Relaxed surfaces of Sc3Mg2Pt3 (P63/mcm)

Miller indices refer to the conventional cell with roughly a = 8.0 Å, c = 5.5 Å. A slab's termination, or an adsorbate's site, needn't be the most stable one. Unless it was free, the lattice is the bulk crystal's, which may come from another functional.

A (0001) slab (16 Mg, 24 Pt and 24 Sc atoms), relaxed in r2SCAN:
64
Lattice="7.9916 0 0 0 13.8418 0 0 0 25.8393" pbc="T T F"
Mg 7.899 9.303 7.458
Mg 3.903 11.46 7.458
Sc 1.138 1.848 8.885
Sc 5.134 5.073 8.885
Sc 1.819 6.996 8.949
Pt 2.391 9.606 8.868
Pt 6.386 11.157 8.868
Sc 5.815 13.766 8.949
Pt 6.999 7.056 8.968
Sc 4.989 8.793 9.017
Sc 0.993 11.97 9.017
Pt 3.003 13.707 8.968
Pt 6.552 2.531 9.051
Pt 2.556 4.39 9.051
Mg 4.015 2.269 9.899
Mg 0.02 4.652 9.899
Mg 7.956 9.268 10.258
Mg 3.961 11.495 10.258
Pt 1.547 2.645 11.449
Pt 5.543 4.276 11.449
Sc 6.946 1.827 11.546
Sc 2.95 5.094 11.546
Pt 0.926 6.943 11.542
Pt 4.922 13.82 11.542
Sc 2.142 0.002 11.587
Sc 6.138 6.919 11.587
Sc 2.882 8.8 11.641
Pt 5.497 9.571 11.613
Pt 1.501 11.191 11.613
Sc 6.878 11.963 11.641
Mg 4.006 2.314 12.782
Mg 0.01 4.607 12.782
Mg 7.981 9.235 13.057
Mg 3.986 11.528 13.057
Sc 1.114 1.879 14.198
Pt 6.49 2.651 14.226
Pt 2.495 4.27 14.226
Sc 5.11 5.042 14.198
Pt 3.07 0.022 14.297
Sc 1.854 6.923 14.252
Pt 7.066 6.899 14.297
Sc 5.041 8.748 14.294
Sc 1.045 12.015 14.294
Sc 5.85 13.84 14.252
Pt 2.449 9.566 14.39
Pt 6.444 11.197 14.39
Mg 4.031 2.347 15.582
Mg 0.035 4.574 15.582
Mg 7.972 9.189 15.94
Mg 3.976 11.573 15.94
Sc 6.999 1.872 16.822
Sc 3.003 5.049 16.822
Pt 5.436 9.452 16.789
Pt 1.44 11.311 16.789
Sc 2.177 0.075 16.89
Pt 4.989 0.135 16.871
Pt 0.993 6.786 16.871
Sc 6.173 6.846 16.89
Pt 1.605 2.685 16.972
Pt 5.601 4.236 16.972
Sc 2.858 8.769 16.954
Sc 6.853 11.994 16.954
Mg 4.089 2.382 18.382
Mg 0.093 4.539 18.382

A (0001) slab with H added as an adsorbate (1 H, 16 Mg, 24 Pt and 24 Sc atoms), relaxed in r2SCAN with the first 34 atoms held:
65
Lattice="7.9916 0 0 0 13.8418 0 0 0 25.8393" pbc="T T F"
Mg 7.899 9.303 6.208
Mg 3.903 11.46 6.208
Sc 1.138 1.848 7.635
Sc 5.134 5.073 7.635
Pt 2.391 9.606 7.618
Pt 6.386 11.157 7.618
Sc 1.819 6.996 7.699
Pt 6.999 7.056 7.718
Pt 3.003 13.707 7.718
Sc 5.815 13.766 7.699
Pt 6.552 2.531 7.801
Pt 2.556 4.39 7.801
Sc 4.989 8.793 7.767
Sc 0.993 11.97 7.767
Mg 4.015 2.269 8.649
Mg 0.02 4.652 8.649
Mg 7.956 9.268 9.008
Mg 3.961 11.495 9.008
Pt 1.547 2.645 10.199
Pt 5.543 4.276 10.199
Sc 2.142 0.002 10.337
Sc 6.946 1.827 10.296
Sc 2.95 5.094 10.296
Pt 0.926 6.943 10.292
Sc 6.138 6.919 10.337
Pt 4.922 13.82 10.292
Sc 2.882 8.8 10.391
Pt 5.497 9.571 10.363
Pt 1.501 11.191 10.363
Sc 6.878 11.963 10.391
Mg 4.006 2.314 11.532
Mg 0.01 4.607 11.532
Mg 7.981 9.235 11.807
Mg 3.986 11.528 11.807
Sc 5.107 5.045 12.946
Sc 5.856 0.001 13.001
Sc 1.106 1.873 12.953
Pt 6.485 2.654 12.971
Pt 2.492 4.269 12.971
Sc 1.868 6.936 12.995
Pt 7.072 6.896 13.048
Sc 5.014 8.736 13.031
Sc 1.032 12.037 12.998
Pt 3.069 0.025 13.052
Pt 6.438 11.189 13.135
Pt 2.419 9.611 13.239
Mg 4.031 2.349 14.33
Mg 0.036 4.572 14.328
Mg 7.973 9.154 14.681
Mg 3.994 11.568 14.683
Pt 5.444 9.449 15.521
Pt 1.482 11.231 15.527
Sc 2.188 0.075 15.631
Pt 4.986 0.128 15.61
Sc 6.997 1.87 15.569
Sc 3.009 5.044 15.568
Pt 0.998 6.768 15.621
Sc 6.176 6.835 15.634
Pt 1.605 2.675 15.72
Pt 5.603 4.23 15.725
Sc 6.85 11.98 15.683
Sc 2.863 8.757 15.752
H 0.934 12.25 16.745
Mg 4.087 2.367 17.13
Mg 0.099 4.536 17.133

A (0001) slab with H added as an adsorbate (1 H, 16 Mg, 24 Pt and 24 Sc atoms), relaxed in r2SCAN with the first 34 atoms held:
65
Lattice="7.9916 0 0 0 13.8418 0 0 0 25.8393" pbc="T T F"
Mg 7.899 9.303 6.208
Mg 3.903 11.46 6.208
Sc 1.138 1.848 7.635
Sc 5.134 5.073 7.635
Pt 2.391 9.606 7.618
Pt 6.386 11.157 7.618
Sc 1.819 6.996 7.699
Pt 6.999 7.056 7.718
Pt 3.003 13.707 7.718
Sc 5.815 13.766 7.699
Pt 6.552 2.531 7.801
Pt 2.556 4.39 7.801
Sc 4.989 8.793 7.767
Sc 0.993 11.97 7.767
Mg 4.015 2.269 8.649
Mg 0.02 4.652 8.649
Mg 7.956 9.268 9.008
Mg 3.961 11.495 9.008
Pt 1.547 2.645 10.199
Pt 5.543 4.276 10.199
Sc 2.142 0.002 10.337
Sc 6.946 1.827 10.296
Sc 2.95 5.094 10.296
Pt 0.926 6.943 10.292
Sc 6.138 6.919 10.337
Pt 4.922 13.82 10.292
Sc 2.882 8.8 10.391
Pt 5.497 9.571 10.363
Pt 1.501 11.191 10.363
Sc 6.878 11.963 10.391
Mg 4.006 2.314 11.532
Mg 0.01 4.607 11.532
Mg 7.981 9.235 11.807
Mg 3.986 11.528 11.807
Sc 1.093 1.86 12.938
Sc 5.847 0.006 12.979
Pt 6.479 2.646 12.996
Pt 2.492 4.265 12.975
Sc 5.109 5.039 12.952
Sc 1.851 6.918 13.002
Pt 7.067 6.893 13.047
Sc 1.034 12.034 12.991
Pt 3.057 0.022 13.092
Sc 5.05 8.758 13.055
Pt 2.457 9.561 13.123
Pt 6.442 11.211 13.193
Mg 4.021 2.362 14.325
Mg 0.027 4.551 14.333
Mg 7.955 9.179 14.699
Mg 4.02 11.599 14.729
Pt 1.484 11.224 15.423
Pt 5.439 9.441 15.548
Pt 4.867 0.175 15.566
Sc 7.056 1.741 15.623
Sc 3.033 5.071 15.575
Pt 0.993 6.771 15.609
Sc 6.166 6.823 15.633
Sc 1.949 0.058 15.685
Pt 1.642 2.741 15.681
Pt 5.614 4.202 15.713
Sc 2.881 8.734 15.69
Sc 6.984 12.236 15.719
H 7.988 0.06 16.482
Mg 4.075 2.344 17.113
Mg 0.1 4.514 17.118

A (0001) slab with O added as an adsorbate (16 Mg, 1 O, 24 Pt and 24 Sc atoms), relaxed in r2SCAN with the first 34 atoms held:
65
Lattice="7.9916 0 0 0 13.8418 0 0 0 25.8393" pbc="T T F"
Mg 7.899 9.303 6.208
Mg 3.903 11.46 6.208
Sc 1.138 1.848 7.635
Sc 5.134 5.073 7.635
Pt 2.391 9.606 7.618
Pt 6.386 11.157 7.618
Sc 1.819 6.996 7.699
Pt 6.999 7.056 7.718
Pt 3.003 13.707 7.718
Sc 5.815 13.766 7.699
Pt 6.552 2.531 7.801
Pt 2.556 4.39 7.801
Sc 4.989 8.793 7.767
Sc 0.993 11.97 7.767
Mg 4.015 2.269 8.649
Mg 0.02 4.652 8.649
Mg 7.956 9.268 9.008
Mg 3.961 11.495 9.008
Pt 1.547 2.645 10.199
Pt 5.543 4.276 10.199
Sc 2.142 0.002 10.337
Sc 6.946 1.827 10.296
Sc 2.95 5.094 10.296
Pt 0.926 6.943 10.292
Sc 6.138 6.919 10.337
Pt 4.922 13.82 10.292
Sc 2.882 8.8 10.391
Pt 5.497 9.571 10.363
Pt 1.501 11.191 10.363
Sc 6.878 11.963 10.391
Mg 4.006 2.314 11.532
Mg 0.01 4.607 11.532
Mg 7.981 9.235 11.807
Mg 3.986 11.528 11.807
Sc 1.13 1.891 12.946
Sc 5.103 5.017 12.904
Pt 3.074 0.021 13.048
Sc 5.85 0.002 12.991
Pt 6.499 2.643 12.973
Pt 2.501 4.304 13.035
Sc 1.784 6.912 12.97
Sc 5.053 8.781 12.983
Pt 6.996 6.896 13.107
Pt 6.464 11.216 13.105
Sc 1.068 11.992 13.053
Pt 2.46 9.517 13.22
Mg 4.025 2.366 14.339
Mg 0.022 4.548 14.334
Mg 0.036 9.16 14.743
Mg 3.953 11.582 14.696
Pt 5.528 9.616 15.435
Sc 2.168 0.085 15.636
Pt 4.982 0.139 15.607
Sc 7.035 1.826 15.574
Pt 0.797 6.739 15.58
Pt 1.444 11.324 15.556
Pt 1.621 2.689 15.713
Pt 5.669 4.105 15.695
Sc 3.043 5.174 15.7
Sc 5.952 6.857 15.74
Sc 6.874 12.029 15.687
Sc 3.002 8.54 15.78
O 3.997 6.87 16.142
Mg 4.104 2.367 17.131
Mg 0.061 4.542 17.123

A (10-10) slab (8 Mg, 12 Pt and 12 Sc atoms), relaxed in r2SCAN with the first 12 atoms held:
32
Lattice="5.4696 0 0 0 7.9916 0 0 0 26.8776" pbc="T T F"
Pt 1.367 2.467 11.722
Pt 4.102 5.525 11.722
Mg 0 0 12.064
Mg 2.735 0 12.064
Sc 4.102 2.919 12.507
Sc 1.367 5.072 12.507
Pt 4.102 0.937 14.371
Sc 1.367 1.843 14.371
Sc 4.102 6.148 14.371
Pt 1.367 7.054 14.371
Sc 4.102 2.919 16.235
Sc 1.367 5.072 16.235
Sc 4.102 2.313 7.51
Sc 1.367 5.679 7.51
Pt 1.367 3.049 7.567
Pt 4.102 4.943 7.567
Sc 1.367 1.061 9.32
Sc 4.102 6.931 9.32
Mg 0 3.996 9.792
Mg 2.735 3.996 9.792
Pt 4.102 1.543 10.053
Pt 1.367 6.448 10.053
Mg 0 0 16.679
Mg 2.735 0 16.679
Pt 1.367 2.466 17.036
Pt 4.102 5.526 17.036
Pt 4.102 1.565 18.663
Pt 1.367 6.427 18.663
Mg 0 3.996 18.939
Mg 2.735 3.996 18.939
Sc 1.367 1.004 19.307
Sc 4.102 6.988 19.307

A (10-12) slab (20 Mg, 30 Pt and 30 Sc atoms), relaxed in r2SCAN:
80
Lattice="7.9916 0 0 0 14.8833 0 0 0 27.0206" pbc="T T F"
Pt 6.541 4.097 7.846
Mg 0.081 6.347 7.835
Pt 5.446 11.538 7.846
Mg 3.915 13.789 7.835
Sc 0.971 3.131 8.029
Sc 3.025 10.573 8.029
Pt 3.034 1.488 8.586
Sc 5.841 1.586 8.608
Mg 3.946 4.133 8.608
Pt 0.962 8.93 8.586
Sc 6.146 9.028 8.608
Mg 0.05 11.574 8.608
Sc 2.99 7.288 9.237
Sc 1.006 14.73 9.237
Pt 5.559 6.479 9.278
Pt 6.429 13.921 9.278
Pt 1.571 4.987 9.879
Pt 2.425 12.429 9.879
Sc 6.921 4.268 10.38
Sc 5.066 11.71 10.38
Mg 7.985 7.258 10.53
Mg 4.002 14.7 10.53
Sc 2.158 2.538 10.996
Pt 4.932 2.51 10.987
Sc 1.837 9.98 10.996
Pt 7.055 9.952 10.987
Mg 4.013 5.153 11.302
Mg 7.974 12.595 11.302
Sc 6.905 0.762 11.653
Sc 5.082 8.204 11.653
Pt 1.526 0.041 11.928
Pt 2.47 7.483 11.928
Pt 6.477 5.991 12.595
Pt 5.511 13.433 12.595
Sc 1.095 5.264 12.818
Sc 2.901 12.706 12.818
Mg 3.986 0.881 13.104
Mg 0.01 8.322 13.104
Pt 3.053 3.518 13.51
Sc 5.826 3.518 13.51
Pt 0.943 10.959 13.51
Sc 6.161 10.959 13.51
Mg 3.986 6.155 13.917
Mg 0.01 13.596 13.917
Sc 1.095 1.771 14.202
Sc 2.901 9.213 14.202
Pt 6.477 1.044 14.426
Pt 5.511 8.486 14.426
Pt 1.526 6.994 15.092
Pt 2.47 14.436 15.092
Sc 6.905 6.273 15.368
Sc 5.082 13.715 15.368
Mg 4.013 1.882 15.719
Mg 7.974 9.324 15.719
Sc 2.158 4.497 16.025
Pt 4.932 4.525 16.034
Sc 1.837 11.939 16.025
Pt 7.055 11.967 16.034
Mg 4.002 7.219 16.49
Mg 7.985 14.66 16.49
Sc 6.921 2.767 16.641
Sc 5.066 10.209 16.641
Pt 1.571 2.048 17.141
Pt 2.425 9.49 17.141
Pt 5.559 0.556 17.742
Pt 6.429 7.998 17.742
Sc 1.006 7.189 17.783
Sc 2.99 14.63 17.783
Mg 3.946 2.903 18.413
Sc 5.841 5.449 18.413
Pt 3.034 5.547 18.434
Mg 0.05 10.344 18.413
Sc 6.146 12.891 18.413
Pt 0.962 12.989 18.434
Sc 0.971 3.904 18.991
Sc 3.025 11.346 18.991
Mg 0.081 0.688 19.185
Pt 6.541 2.939 19.175
Mg 3.915 8.13 19.185
Pt 5.446 10.38 19.175

A (11-20) slab (12 Mg, 18 Pt and 18 Sc atoms), relaxed in r2SCAN:
48
Lattice="5.4696 0 0 0 13.8418 0 0 0 26.8874" pbc="T T F"
Mg 0.465 4.628 7.543
Mg 2.27 9.214 7.543
Sc 4.016 1.986 8.638
Pt 1.367 6.921 8.554
Sc 4.188 11.856 8.638
Pt 1.297 2.631 9.023
Pt 1.437 11.211 9.023
Sc 4.102 6.921 9.152
Sc 1.367 0 9.59
Pt 4.227 4.346 9.913
Pt 3.978 9.496 9.913
Pt 4.102 0 10.422
Sc 1.486 5.013 10.391
Sc 1.249 8.829 10.391
Mg 0.008 2.306 11.445
Mg 2.737 2.306 11.444
Mg 2.727 11.536 11.445
Mg 5.468 11.536 11.444
Pt 1.367 0 12.356
Sc 4.143 5.072 12.503
Sc 4.061 8.77 12.503
Pt 1.398 4.273 13.004
Pt 1.337 9.568 13.004
Sc 4.102 0 13.232
Sc 1.367 6.921 13.655
Pt 4.072 2.647 13.883
Pt 4.133 11.194 13.883
Sc 1.327 1.849 14.384
Sc 1.408 11.993 14.384
Pt 4.102 6.921 14.532
Mg 2.733 4.615 15.443
Mg 5.462 4.615 15.442
Mg 0.002 9.227 15.443
Mg 2.742 9.227 15.442
Sc 3.984 1.908 16.497
Pt 1.367 6.921 16.466
Sc 4.221 11.934 16.497
Pt 1.243 2.575 16.975
Pt 1.492 11.267 16.975
Sc 4.102 6.921 17.297
Sc 1.367 0 17.736
Pt 4.172 4.29 17.865
Pt 4.032 9.551 17.865
Sc 1.454 4.935 18.249
Sc 1.281 8.907 18.249
Pt 4.102 0 18.333
Mg 5.005 2.293 19.345
Mg 3.2 11.548 19.345

A (11-22) slab (20 Mg, 30 Pt and 30 Sc atoms), relaxed in r2SCAN:
80
Lattice="9.6841 0 0 0 13.8418 0 0 0 25.1255" pbc="T T F"
Sc 1.428 1.797 7.738
Sc 1.428 12.044 7.738
Mg 7.93 2.519 7.761
Mg 7.93 11.323 7.761
Pt 6.677 0 7.863
Mg 3.076 4.653 7.865
Mg 3.076 9.189 7.865
Pt 5.842 4.276 8.022
Pt 5.842 9.566 8.022
Sc 0.736 6.921 8.158
Sc 5.457 6.921 8.262
Pt 0.408 4.238 8.429
Pt 0.408 9.604 8.429
Pt 9.402 0 8.489
Sc 4.931 1.851 8.721
Sc 4.931 11.991 8.721
Pt 3.036 6.921 9.562
Sc 7.866 5.038 9.792
Sc 7.866 8.804 9.792
Pt 2.622 2.613 9.936
Pt 2.622 11.229 9.936
Sc 7.235 0 10.35
Mg 9.439 2.259 10.261
Mg 4.575 4.629 10.296
Mg 4.575 9.213 10.296
Mg 9.439 11.583 10.261
Sc 2.094 0 10.441
Pt 6.713 2.656 10.63
Pt 6.713 11.186 10.63
Sc 1.474 5.033 10.837
Sc 1.474 8.809 10.837
Pt 6.185 6.921 10.887
Pt 9.503 0 12.014
Sc 4.51 1.882 12.04
Sc 4.51 11.96 12.04
Pt 8.982 4.284 12.293
Pt 8.982 9.557 12.293
Sc 3.883 6.921 12.474
Mg 1.337 2.332 12.563
Mg 6.179 4.632 12.563
Mg 6.179 9.209 12.563
Mg 1.337 11.51 12.563
Sc 8.474 6.921 12.652
Pt 3.375 4.284 12.833
Pt 3.375 9.557 12.833
Pt 2.855 0 13.111
Sc 7.848 1.882 13.086
Sc 7.848 11.96 13.086
Pt 6.172 6.921 14.239
Sc 1.199 5.033 14.288
Sc 1.199 8.809 14.288
Pt 5.644 2.656 14.496
Pt 5.644 11.186 14.496
Sc 0.579 0 14.685
Sc 5.122 0 14.776
Mg 7.782 4.629 14.829
Mg 7.782 9.213 14.829
Mg 2.918 2.259 14.865
Mg 2.918 11.583 14.865
Pt 0.051 2.613 15.189
Pt 0.051 11.229 15.189
Sc 4.491 5.038 15.333
Sc 4.491 8.804 15.333
Pt 9.321 6.921 15.563
Sc 7.426 1.851 16.405
Sc 7.426 11.991 16.405
Pt 2.955 0 16.637
Pt 2.265 4.238 16.697
Pt 2.265 9.604 16.697
Sc 6.9 6.921 16.863
Sc 1.937 6.921 16.968
Pt 6.515 4.276 17.103
Pt 6.515 9.566 17.103
Pt 5.68 0 17.262
Mg 9.281 4.653 17.261
Mg 9.281 9.189 17.261
Sc 1.245 1.797 17.388
Mg 4.427 2.519 17.364
Mg 4.427 11.323 17.364
Sc 1.245 12.044 17.388

A (22-41) slab (24 Mg, 36 Pt and 36 Sc atoms), relaxed in r2SCAN:
96
Lattice="13.5474 0 0 6.4762 11.8993 0 0 0 26.1597" pbc="T T F"
Mg 6.273 9.12 7.509
Pt 3.933 5.371 7.744
Pt 6.643 0.915 7.784
Sc 4.854 2.893 8.128
Pt 2.288 1.362 8.175
Sc 8.553 2.805 8.185
Sc 6.521 6.014 8.156
Mg 13.153 2.281 8.287
Mg 8.604 10.529 8.352
Sc 15.803 7.163 8.862
Sc 13.871 10.514 8.89
Pt 19.706 11.556 8.862
Sc 17.368 10.344 8.97
Mg 15.573 3.841 9.147
Mg 4.412 0.011 9.216
Pt 4.75 7.842 9.249
Pt 8.116 7.961 9.256
Pt 9.227 0.469 9.373
Pt 10.893 3.361 9.436
Pt 6.837 4.036 9.837
Sc 12.702 5.387 9.937
Sc 10.832 8.595 9.944
Sc 9.302 5.541 9.995
Mg 4.232 5.183 10.333
Mg 6.61 1.269 10.363
Sc 1.668 0.988 10.576
Sc 11.671 1.072 10.705
Pt 4.132 2.456 10.744
Sc 6.572 9.691 10.695
Pt 15.164 5.899 11.046
Pt 13.598 3.109 11.145
Pt 12.474 10.513 11.084
Mg 8.854 2.601 11.245
Mg 6.493 6.547 11.183
Pt 9.285 10.459 11.159
Pt 11.249 6.689 11.745
Sc 17.215 8.06 11.748
Sc 13.744 8.16 11.729
Sc 15.316 11.246 11.758
Mg 11.037 3.885 12.206
Mg 8.682 7.847 12.181
Sc 6.031 3.602 12.477
Sc 2.489 3.699 12.547
Sc 4.436 0.435 12.563
Pt 8.522 5.086 12.573
Pt 7.193 1.192 13.045
Pt 4.479 5.769 13.045
Pt 10.473 1.256 13.115
Mg 13.244 5.204 13.075
Pt 6.116 8.578 13.115
Mg 10.898 9.143 13.084
Sc 13.23 2.012 13.597
Pt 15.62 9.261 13.587
Sc 8.106 10.649 13.613
Sc 18.112 10.745 13.683
Mg 15.461 6.5 13.979
Mg 13.106 10.462 13.953
Sc 8.827 3.101 14.402
Sc 10.399 6.187 14.431
Sc 6.927 6.287 14.411
Pt 12.894 7.658 14.415
Mg 15.289 11.746 14.915
Pt 14.858 3.889 15.001
Mg 17.65 7.8 14.977
Pt 10.545 11.238 15.015
Pt 11.669 3.834 15.076
Pt 8.979 8.448 15.114
Pt 20.011 11.891 15.415
Sc 5.995 1.375 15.455
Sc 4.024 4.656 15.465
Sc 2.451 1.46 15.584
Mg 11.057 1.179 15.797
Mg 6.363 9.164 15.826
Sc 13.311 5.752 16.216
Sc 14.841 8.807 16.165
Sc 11.44 8.96 16.223
Pt 17.306 10.311 16.322
Pt 13.249 10.986 16.724
Pt 8.439 1.979 16.787
Mg 13.254 2.437 16.943
Pt 16.026 6.386 16.904
Pt 5.845 6.505 16.91
Mg 8.57 10.506 17.013
Sc 6.774 4.003 17.19
Pt 4.436 2.791 17.298
Sc 10.272 3.833 17.27
Sc 8.34 7.184 17.298
Mg 15.539 3.818 17.808
Mg 4.514 0.167 17.873
Pt 1.831 1.086 17.985
Sc 17.622 8.333 18.004
Sc 15.59 11.542 17.975
Sc 19.289 11.454 18.032
Pt 11.024 1.532 18.376
Pt 6.663 8.976 18.415
Mg 4.323 5.227 18.65

A (21-32) slab (24 Mg, 36 Pt and 36 Sc atoms), relaxed in r2SCAN:
96
Lattice="9.6841 0 0 3.5056 16.5254 0 0 0 26.8022" pbc="T T F"
Pt 4.668 14.591 7.816
Mg 2.137 0.724 7.857
Mg 3.593 8.545 7.999
Pt 1.581 3.496 8.446
Sc 3.332 5.467 8.427
Sc 6.65 9.459 8.477
Pt 4.625 0.391 8.727
Sc 4.107 12.187 8.801
Mg 8.434 6.733 9.049
Pt 5.512 7.029 8.991
Sc 9.263 11.929 8.96
Mg 10.198 15.111 9.153
Pt 8.422 3.968 9.347
Sc 6.774 14.647 9.274
Sc 6.667 1.949 9.386
Pt 11.198 7.287 9.387
Pt 8.852 9.516 9.846
Mg 11.62 9.998 9.846
Mg 9.884 1.716 9.866
Sc 3.339 2.488 10.145
Pt 11.561 12.88 10.076
Sc 3.574 15.081 10.089
Pt 4.701 9.971 10.163
Sc 10.611 4.914 10.594
Sc 6.092 4.992 10.625
Pt 2.188 0.06 10.857
Sc 3.634 7.458 10.996
Pt 8.568 13.496 10.965
Pt 7.873 0.259 11.163
Mg 6.855 8.064 11.158
Sc 6.846 11.394 11.204
Mg 8.618 16.328 11.222
Pt 5.548 2.577 11.81
Mg 8.373 2.979 11.825
Mg 10.101 11.227 11.837
Sc 9.972 8.034 11.86
Pt 8.358 5.868 11.982
Sc 3.565 11.95 12.039
Pt 1.485 2.843 12.278
Sc 10.807 14.368 12.408
Sc 6.245 14.479 12.549
Pt 2.47 9.459 12.642
Sc 0.305 0.412 12.902
Sc 3.64 4.325 13.008
Pt 5.284 6.503 12.958
Mg 3.51 1.064 13.094
Mg 5.263 9.333 13.061
Pt 8.071 9.764 13.108
Mg 6.798 4.235 13.708
Pt 5.743 12.06 13.694
Mg 8.551 12.491 13.741
Sc 6.669 0.974 13.794
Pt 8.53 15.321 13.844
Sc 10.004 4.886 13.9
Pt 11.344 12.365 14.16
Sc 7.569 7.345 14.253
Sc 3.007 7.456 14.394
Pt 8.824 2.455 14.525
Sc 10.249 9.874 14.763
Pt 5.456 15.956 14.82
Sc 3.843 13.79 14.942
Mg 1.935 2.32 14.977
Pt 4.761 2.722 14.992
Mg 3.713 10.597 14.965
Pt 2.435 5.04 15.639
Mg 5.196 5.496 15.58
Sc 6.968 10.43 15.598
Mg 6.959 13.76 15.644
Pt 5.246 8.328 15.838
Sc 10.181 14.366 15.806
Pt 8.12 5.238 15.945
Sc 4.216 0.307 16.177
Sc 9.382 0.385 16.209
Pt 9.113 11.853 16.639
Sc 6.97 2.811 16.657
Sc 10.24 6.743 16.713
Pt 2.253 8.944 16.726
Mg 10.109 3.583 16.936
Mg 11.878 11.826 16.956
Pt 4.962 12.308 16.956
Sc 3.641 3.35 17.416
Pt 12.3 14.537 17.415
Pt 1.886 1.331 17.455
Sc 7.04 7.177 17.528
Mg 3.616 6.713 17.649
Sc 4.551 9.895 17.842
Pt 8.302 14.795 17.811
Mg 5.38 15.091 17.753
Sc 9.707 9.637 18.001
Pt 5.684 4.908 18.075
Sc 7.164 12.365 18.325
Pt 8.728 1.803 18.357
Sc 10.482 16.357 18.375
Mg 10.221 13.279 18.804
Mg 8.171 4.575 18.946
Pt 9.146 7.234 18.986

A (31-40) slab (24 Mg, 36 Pt and 36 Sc atoms), relaxed in r2SCAN with the first 40 atoms held:
96
Lattice="5.4696 0 0 0 28.814 0 0 0 28.1879" pbc="T T F"
Pt 4.102 0.848 11.791
Pt 4.102 12.546 11.957
Mg 0 3.325 12.052
Mg 2.735 3.325 12.052
Sc 1.367 13.426 12.174
Sc 4.102 6.265 12.323
Pt 4.102 25.394 12.407
Sc 4.102 22.676 12.543
Sc 1.367 8.355 12.84
Pt 1.367 5.637 12.976
Sc 1.367 24.765 13.06
Sc 4.102 17.605 13.209
Mg 0 27.706 13.331
Mg 2.735 27.706 13.331
Pt 1.367 18.484 13.426
Pt 1.367 1.368 13.592
Pt 4.102 8.606 13.711
Pt 4.102 20.304 13.876
Mg 0 11.082 13.971
Mg 2.735 11.082 13.971
Sc 1.367 21.183 14.094
Sc 4.102 14.023 14.243
Pt 4.102 4.337 14.327
Sc 4.102 1.619 14.462
Sc 1.367 16.112 14.76
Pt 1.367 13.395 14.895
Sc 1.367 3.709 14.979
Sc 4.102 25.362 15.128
Mg 0 6.649 15.251
Mg 2.735 6.649 15.251
Pt 1.367 26.242 15.346
Pt 1.367 9.126 15.512
Pt 4.102 16.364 15.63
Pt 4.102 28.062 15.796
Mg 0 18.84 15.891
Mg 2.735 18.84 15.891
Sc 1.367 0.127 16.013
Pt 4.102 12.095 16.246
Sc 4.102 21.78 16.162
Sc 4.102 9.377 16.382
Sc 4.102 23.332 7.579
Pt 1.367 23.977 7.806
Pt 4.102 25.856 8.249
Mg 0.022 16.591 8.321
Mg 2.713 16.591 8.321
Sc 1.367 26.557 8.367
Sc 4.102 19.566 8.565
Sc 1.367 21.606 9.014
Pt 1.367 18.867 9.114
Sc 4.102 2.214 9.474
Mg 0.021 12.273 9.587
Mg 2.714 12.273 9.587
Pt 1.367 2.943 9.699
Pt 1.367 14.676 9.783
Pt 4.102 21.896 9.816
Pt 4.102 4.774 10.149
Mg 0.001 24.364 10.183
Mg 2.734 24.364 10.183
Sc 1.367 5.525 10.293
Sc 4.102 27.339 10.429
Pt 4.102 17.607 10.462
Sc 4.102 14.932 10.665
Sc 1.367 0.583 10.928
Pt 1.367 26.69 11.013
Sc 1.367 17.036 11.166
Sc 4.102 9.85 11.357
Mg 0.005 19.933 11.392
Mg 2.73 19.933 11.392
Pt 1.367 10.77 11.456
Pt 1.367 22.407 11.668
Sc 1.367 23.886 16.72
Sc 1.367 11.438 16.78
Pt 1.367 21.147 16.832
Sc 4.102 4.345 17.095
Mg 2.738 14.413 17.119
Mg 5.466 14.413 17.119
Pt 1.367 5.113 17.196
Pt 1.367 16.834 17.444
Pt 4.102 7.041 17.61
Pt 4.102 24.113 17.561
Sc 1.367 7.723 17.826
Mg 0.002 26.568 17.783
Mg 2.733 26.568 17.783
Sc 4.102 0.69 18.141
Sc 4.102 17.231 18.192
Pt 4.102 19.876 18.188
Pt 1.367 0.105 18.633
Sc 1.367 2.81 18.638
Sc 1.367 19.179 18.68
Mg 0 22.172 19.051
Mg 2.734 22.172 19.051
Pt 4.102 2.99 19.265
Pt 1.367 24.627 19.379
Pt 4.102 27.498 20.027
Sc 4.102 24.958 20.127
Sc 1.367 27.037 20.53
